Relaxed structures: Fm-3m Al(111) on P213 CoSi(110)

15 cells of Al(111) on 4 of CoSi(110), with [10-1] along [001]; the film is strained by +3.7% and +1.6% in the plane and −1.9% along its normal. The learned potential PET-MAD placed the film on the substrate, for up to three pairs of terminations. DFT then relaxed up to 6 Å on each side of the interface, with the rest of the substrate held and the rest of the film rigid, and the same atoms of each slab alone.

The interface (Al90Co64Si64), relaxed in r2SCAN+rVV10:
218
Lattice="-8.7518 0 0 -4.3759 -12.3769 0 0 0 38.4" pbc="T T F"
Si -10.477 -6.314 6.807
Si -6.101 -6.314 6.807
Si -6.101 -0.125 6.807
Si -1.725 -0.125 6.807
Si -11.388 -8.728 7.365
Si -7.012 -8.728 7.365
Co -8.267 -6.851 7.381
Co -3.891 -6.851 7.381
Si -7.012 -2.539 7.365
Si -2.636 -2.539 7.365
Co -8.267 -0.662 7.381
Co -3.891 -0.662 7.381
Co -9.238 -9.212 8.023
Co -4.862 -9.212 8.023
Co -9.238 -3.024 8.023
Co -4.862 -3.024 8.023
Co -11.382 -10.851 8.195
Co -7.006 -10.851 8.195
Co -7.006 -4.662 8.195
Co -2.63 -4.662 8.195
Si -9.153 -11.366 8.7
Si -4.778 -11.366 8.7
Si -9.153 -5.177 8.7
Si -4.778 -5.177 8.7
Co -10.476 -7.069 8.941
Co -6.1 -7.069 8.941
Co -6.1 -0.881 8.941
Co -1.724 -0.881 8.941
Si -8.342 -7.726 9.453
Si -3.966 -7.726 9.453
Si -8.342 -1.538 9.453
Si -3.966 -1.538 9.453
Si -10.533 -9.307 9.816
Si -6.157 -9.307 9.816
Si -6.157 -3.118 9.816
Si -1.781 -3.118 9.816
Si -11.351 -11.784 10.388
Si -6.975 -11.784 10.388
Co -8.286 -9.947 10.413
Co -3.91 -9.947 10.413
Si -6.975 -5.596 10.388
Si -2.599 -5.596 10.388
Co -8.286 -3.759 10.413
Co -3.91 -3.759 10.413
Co -9.218 -12.374 11.061
Co -4.842 -12.374 11.061
Co -9.218 -6.185 11.061
Co -4.842 -6.185 11.061
Co -11.401 -7.736 11.309
Co -7.025 -7.736 11.309
Co -7.025 -1.548 11.309
Co -2.65 -1.548 11.309
Co -10.476 -10.174 11.947
Co -6.1 -10.174 11.947
Si -9.162 -8.314 11.935
Si -4.786 -8.314 11.935
Co -6.1 -3.985 11.947
Co -1.725 -3.985 11.947
Si -9.162 -2.125 11.935
Si -4.786 -2.125 11.935
Si -8.342 -10.83 12.512
Si -3.966 -10.83 12.512
Si -8.342 -4.641 12.512
Si -3.966 -4.641 12.512
Si -10.53 -6.188 12.899
Si -6.154 -6.188 12.899
Si -6.154 0 12.899
Si -1.778 0 12.899
Si -11.355 -8.706 13.493
Si -6.978 -8.709 13.493
Co -8.293 -6.833 13.479
Co -3.914 -6.832 13.487
Si -6.98 -2.513 13.489
Si -2.602 -2.514 13.496
Co -8.293 -0.644 13.491
Co -3.917 -0.644 13.492
Co -9.211 -9.283 14.129
Co -4.831 -9.284 14.131
Co -9.213 -3.084 14.134
Co -4.832 -3.089 14.124
Co -11.401 -10.835 14.394
Co -7.031 -10.836 14.401
Co -7.027 -4.639 14.378
Co -2.646 -4.639 14.389
Si -9.169 -11.413 15.031
Si -4.794 -11.414 15.022
Co -10.49 -7.082 15.037
Co -6.092 -7.092 15.015
Si -9.169 -5.212 15.01
Si -4.788 -5.215 15.019
Co -6.108 -0.902 15.037
Co -1.743 -0.896 15.042
Si -8.335 -7.722 15.593
Si -3.956 -7.717 15.615
Si -8.336 -1.535 15.622
Si -3.96 -1.539 15.623
Si -10.547 -9.253 15.989
Si -6.154 -9.306 16.006
Si -6.168 -3.081 15.976
Si -1.774 -3.089 16.017
Co -3.929 -9.925 16.54
Co -8.3 -3.729 16.549
Co -3.91 -3.748 16.543
Si -11.329 -11.82 16.62
Co -8.303 -9.928 16.557
Si -6.95 -5.626 16.572
Si -2.593 -5.613 16.634
Si -6.992 -11.824 16.655
Co -9.194 -6.157 17.179
Co -4.817 -6.173 17.229
Co -4.859 -0.036 17.245
Co -0.459 -0.018 17.21
Co -6.995 -7.74 17.427
Co -11.449 -7.722 17.53
Co -7.059 -1.575 17.516
Co -2.669 -1.571 17.517
Si -4.833 -8.307 18.046
Co -6.034 -4.05 18.046
Co -10.509 -10.072 18.121
Si -9.125 -8.229 18.067
Si -9.172 -2.115 18.128
Si -4.839 -2.14 18.093
Co -6.075 -10.226 18.238
Co -1.708 -3.962 18.221
Si -3.867 -10.929 18.564
Si -8.468 -10.85 18.593
Si -8.188 -4.694 18.596
Si -3.885 -4.612 18.682
Al -10.486 -6.127 19.307
Al -1.765 -0.106 19.334
Al -5.753 -6.029 19.548
Al -6.941 -8.4 19.791
Al -3.007 -2.459 19.92
Al -3.296 -8.138 20.056
Al -7.928 -0.884 20.075
Al -5.066 -0.602 20.129
Al -6.488 -3.244 20.206
Al -11.003 -10.769 20.439
Al -9.457 -8.59 20.524
Al -9.358 -3.447 20.46
Al -5.1 -10.193 20.563
Al -8.157 -6.051 20.678
Al -7.719 -10.812 20.812
Al -5.079 -7.486 22.161
Al -0.758 -0.064 22.384
Al -10.969 -7.459 22.549
Al -6.457 -5.001 22.518
Al -5.027 -2.555 22.453
Al -2.154 -2.574 22.532
Al -3.628 -5.025 22.553
Al -7.954 -2.523 22.587
Al -6.561 -0.126 22.568
Al -9.476 -10.057 22.71
Al -3.571 -9.935 22.674
Al -7.978 -7.611 22.712
Al -9.525 -5.031 22.67
Al -3.635 -0.204 22.662
Al -6.427 -9.889 22.786
Al -12.354 -11.663 24.867
Al -9.437 -11.663 24.867
Al -6.52 -11.663 24.867
Al -10.896 -9.187 24.867
Al -7.979 -9.187 24.867
Al -5.061 -9.187 24.867
Al -9.437 -6.712 24.867
Al -6.52 -6.712 24.867
Al -3.603 -6.712 24.867
Al -7.979 -4.237 24.867
Al -5.061 -4.237 24.867
Al -2.144 -4.237 24.867
Al -6.52 -1.761 24.867
Al -3.603 -1.761 24.867
Al -0.685 -1.761 24.867
Al -10.896 -10.838 27.12
Al -7.979 -10.838 27.12
Al -5.061 -10.838 27.12
Al -9.437 -8.362 27.12
Al -6.52 -8.362 27.12
Al -3.603 -8.362 27.12
Al -7.979 -5.887 27.12
Al -5.061 -5.887 27.12
Al -2.144 -5.887 27.12
Al -9.437 -3.411 27.12
Al -6.52 -3.411 27.12
Al -3.603 -3.411 27.12
Al -7.979 -0.936 27.12
Al -5.061 -0.936 27.12
Al -2.144 -0.936 27.12
Al -9.435 -10.025 29.367
Al -6.518 -10.025 29.367
Al -3.601 -10.025 29.367
Al -10.894 -7.549 29.367
Al -7.977 -7.549 29.367
Al -5.059 -7.549 29.367
Al -9.435 -5.074 29.367
Al -6.518 -5.074 29.367
Al -3.601 -5.074 29.367
Al -7.977 -2.599 29.367
Al -5.059 -2.599 29.367
Al -2.142 -2.599 29.367
Al -6.518 -0.123 29.367
Al -3.601 -0.123 29.367
Al -0.683 -0.123 29.367
Al -12.355 -11.677 31.649
Al -9.437 -11.677 31.649
Al -6.52 -11.677 31.649
Al -10.896 -9.201 31.649
Al -7.979 -9.201 31.649
Al -5.061 -9.201 31.649
Al -9.437 -6.726 31.649
Al -6.52 -6.726 31.649
Al -3.603 -6.726 31.649
Al -7.979 -4.251 31.649
Al -5.061 -4.251 31.649
Al -2.144 -4.251 31.649
Al -6.52 -1.775 31.649
Al -3.603 -1.775 31.649
Al -0.686 -1.775 31.649

The strained slab of Fm-3m Al(111) alone (Al90), relaxed in r2SCAN+rVV10:
90
Lattice="-8.7518 0 0 -4.3759 -12.3769 0 0 0 25.6" pbc="T T F"
Al -10.891 -10.788 7.147
Al -7.974 -10.789 7.147
Al -5.057 -10.787 7.148
Al -9.435 -8.314 7.146
Al -6.518 -8.311 7.147
Al -3.601 -8.313 7.145
Al -7.976 -5.838 7.148
Al -5.057 -5.835 7.147
Al -2.142 -5.839 7.146
Al -9.436 -3.363 7.145
Al -6.518 -3.363 7.147
Al -3.598 -3.361 7.146
Al -7.975 -0.888 7.146
Al -5.056 -0.888 7.147
Al -2.138 -0.886 7.146
Al -9.427 -9.961 9.427
Al -6.509 -9.961 9.426
Al -3.592 -9.961 9.426
Al -10.886 -7.486 9.426
Al -7.968 -7.486 9.426
Al -5.052 -7.485 9.425
Al -9.427 -5.01 9.426
Al -6.51 -5.01 9.426
Al -3.593 -5.01 9.425
Al -7.97 -2.535 9.426
Al -5.05 -2.534 9.426
Al -2.133 -2.534 9.426
Al -6.51 -0.06 9.426
Al -3.592 -0.059 9.426
Al -0.675 -0.059 9.426
Al -12.346 -11.623 11.673
Al -9.429 -11.623 11.673
Al -6.512 -11.623 11.673
Al -10.887 -9.147 11.673
Al -7.97 -9.147 11.673
Al -5.053 -9.147 11.673
Al -9.429 -6.672 11.673
Al -6.512 -6.672 11.673
Al -3.594 -6.672 11.673
Al -7.97 -4.197 11.673
Al -5.053 -4.197 11.673
Al -2.136 -4.197 11.673
Al -6.512 -1.721 11.673
Al -3.594 -1.721 11.673
Al -0.677 -1.721 11.673
Al -10.887 -10.797 13.925
Al -7.97 -10.797 13.925
Al -5.053 -10.797 13.925
Al -9.429 -8.322 13.925
Al -6.512 -8.322 13.925
Al -3.594 -8.322 13.925
Al -7.97 -5.847 13.925
Al -5.053 -5.847 13.925
Al -2.136 -5.847 13.925
Al -9.429 -3.371 13.925
Al -6.512 -3.371 13.925
Al -3.594 -3.371 13.925
Al -7.97 -0.896 13.925
Al -5.053 -0.896 13.925
Al -2.136 -0.896 13.925
Al -9.427 -9.985 16.173
Al -6.51 -9.985 16.173
Al -3.592 -9.985 16.173
Al -10.886 -7.509 16.173
Al -7.968 -7.509 16.173
Al -5.051 -7.509 16.173
Al -9.427 -5.034 16.173
Al -6.51 -5.034 16.173
Al -3.592 -5.034 16.173
Al -7.968 -2.559 16.173
Al -5.051 -2.559 16.173
Al -2.134 -2.559 16.173
Al -6.51 -0.083 16.173
Al -3.592 -0.083 16.173
Al -0.675 -0.083 16.173
Al -12.346 -11.637 18.455
Al -9.429 -11.637 18.455
Al -6.512 -11.637 18.455
Al -10.888 -9.161 18.455
Al -7.971 -9.161 18.455
Al -5.053 -9.161 18.455
Al -9.429 -6.686 18.455
Al -6.512 -6.686 18.455
Al -3.595 -6.686 18.455
Al -7.971 -4.211 18.455
Al -5.053 -4.211 18.455
Al -2.136 -4.211 18.455
Al -6.512 -1.735 18.455
Al -3.595 -1.735 18.455
Al -0.677 -1.735 18.455
